Relaxed structures: InAs/In0.5625Al0.4375As0.375Sb0.625 on GaSb(110)

Each layer is strained to the substrate's lattice, and an alloy is one quasirandom cell.

Bulk In0.5625Al0.4375As0.375Sb0.625, strained in its (110) plane (7 Al, 6 As, 9 In and 10 Sb atoms), relaxed in r2SCAN+rVV10:
32
Lattice="8.6394 0 0 0 12.218 0 0 0 8.8292" pbc="T T T"
Sb 2.234 4.705 1.145
In 8.62 6.297 1.136
Sb 6.412 4.622 1.234
As 2.121 10.503 1.244
As 6.51 10.487 1.242
In 4.325 11.98 1.18
Al 4.343 6.231 1.278
In 8.622 12.081 1.259
Al 2.164 9.05 3.238
Al 6.475 9.046 3.24
As 8.545 1.575 3.272
In 2.074 3.032 3.327
Al 6.579 3.026 3.325
As 4.322 7.708 3.278
Sb 4.405 1.501 3.377
As 8.638 7.775 3.377
Al 4.341 6.256 5.331
In 8.617 0.047 5.392
Sb 6.521 4.729 5.378
Sb 2.209 10.615 5.387
Sb 6.418 10.589 5.4
Sb 2.127 4.814 5.461
Al 8.623 6.374 5.467
Al 4.327 12.151 5.477
As 8.63 7.599 7.641
Sb 4.325 1.351 7.688
In 2.203 3.144 7.695
In 6.442 3.154 7.701
Sb 4.335 7.485 7.742
Sb 0 1.471 7.78
In 2.097 9.15 7.785
In 6.546 9.156 7.792

A superlattice of the two layers (14 Al, 44 As, 50 In and 20 Sb atoms), relaxed in r2SCAN:
128
Lattice="8.6394 0 0 0 12.218 0 0 0 34.8319" pbc="T T T"
In 0 6.111 1.019
As 6.491 4.584 1.134
In 4.318 6.052 1.145
As 2.147 10.619 1.099
As 6.496 10.637 1.125
In 4.316 12.127 1.126
As 2.147 4.584 1.164
In 0.008 12.154 1.16
As 4.32 1.474 3.248
In 6.487 2.991 3.242
As 0 7.587 3.217
As 0.002 1.473 3.292
In 2.155 2.991 3.262
As 4.321 7.605 3.272
In 2.153 9.104 3.256
In 6.488 9.106 3.266
As 2.164 4.531 5.4
As 6.477 4.526 5.391
In -0.001 6.046 5.37
In 4.322 6.056 5.411
As 2.162 10.641 5.404
As 6.479 10.642 5.41
In 0.001 12.157 5.434
In 4.32 12.165 5.402
In 2.161 2.995 7.542
In 6.479 2.995 7.542
As 0 7.581 7.527
As 0.001 1.474 7.574
As 4.32 1.471 7.552
As 4.321 7.581 7.569
In 2.161 9.103 7.55
In 6.48 9.103 7.551
As 2.159 4.54 9.674
As 6.481 4.534 9.684
In 4.322 6.054 9.725
In 8.638 6.058 9.686
As 2.16 10.622 9.711
As 6.48 10.623 9.708
In 0 12.148 9.716
In 4.32 12.147 9.694
As 4.319 1.483 11.824
In 2.158 3.001 11.804
In 6.482 3 11.825
As 0.001 1.474 11.855
As -0.001 7.559 11.86
As 4.321 7.561 11.901
In 2.159 9.082 11.86
In 6.481 9.083 11.854
As 2.162 4.513 13.958
As 6.476 4.513 13.987
In 0.001 6.034 14.026
As 2.167 10.632 13.996
As 6.473 10.647 13.978
In 0.004 12.147 13.996
In 4.316 12.156 13.955
In 4.318 6.042 14.075
As 4.321 1.395 16.141
In 2.173 2.939 16.063
In 6.466 2.947 16.104
As 8.634 7.654 16.12
In 6.472 9.14 16.132
As 8.638 1.432 16.161
As 4.329 7.596 16.243
In 2.168 9.135 16.168
Sb 2.247 4.723 18.214
Sb 6.389 4.641 18.342
Al 4.337 6.31 18.35
In 4.329 12.079 18.307
In 8.617 12.146 18.341
In 8.617 6.297 18.376
As 2.137 10.582 18.394
As 6.493 10.552 18.371
As 8.547 1.643 20.37
In 2.081 3.109 20.449
As 4.32 7.744 20.392
Al 2.172 9.111 20.379
Al 6.465 9.105 20.372
Sb 4.405 1.566 20.53
Al 6.572 3.094 20.466
As 8.638 7.837 20.552
In 8.616 0.111 22.493
Sb 6.526 4.791 22.52
Al 4.34 6.307 22.451
Sb 6.418 10.643 22.533
Sb 2.207 10.671 22.527
Sb 2.124 4.873 22.6
Al 8.623 6.439 22.633
Al 4.326 12.202 22.617
Sb 4.326 1.408 24.825
In 2.206 3.201 24.838
In 6.441 3.212 24.841
As 8.63 7.656 24.801
Sb 0 1.529 24.889
Sb 4.334 7.538 24.856
In 2.099 9.204 24.922
In 6.543 9.211 24.929
Sb 2.237 4.746 27.136
In 8.621 6.339 27.115
Sb 6.406 4.672 27.211
Al 4.339 6.285 27.216
As 2.122 10.57 27.199
As 6.508 10.553 27.201
In 4.324 12.045 27.153
In 8.622 12.142 27.199
As 8.544 1.628 29.223
As 4.321 7.776 29.196
Al 2.164 9.119 29.189
Al 6.475 9.113 29.197
In 2.075 3.081 29.338
Al 6.578 3.075 29.305
As 0 7.843 29.335
Sb 4.407 1.545 29.365
Al 4.343 6.308 31.221
In 8.61 0.105 31.345
Sb 6.524 4.79 31.348
Sb 2.204 10.673 31.346
Al 8.624 6.433 31.41
Sb 6.421 10.628 31.38
Sb 2.13 4.877 31.466
Al 4.331 12.203 31.476
Sb 4.323 1.482 33.647
Sb 4.329 7.538 33.597
As 8.634 7.584 33.62
Sb 0.001 1.562 33.714
In 6.457 3.254 33.711
In 2.086 9.174 33.723
In 2.188 3.25 33.751
In 6.558 9.176 33.773
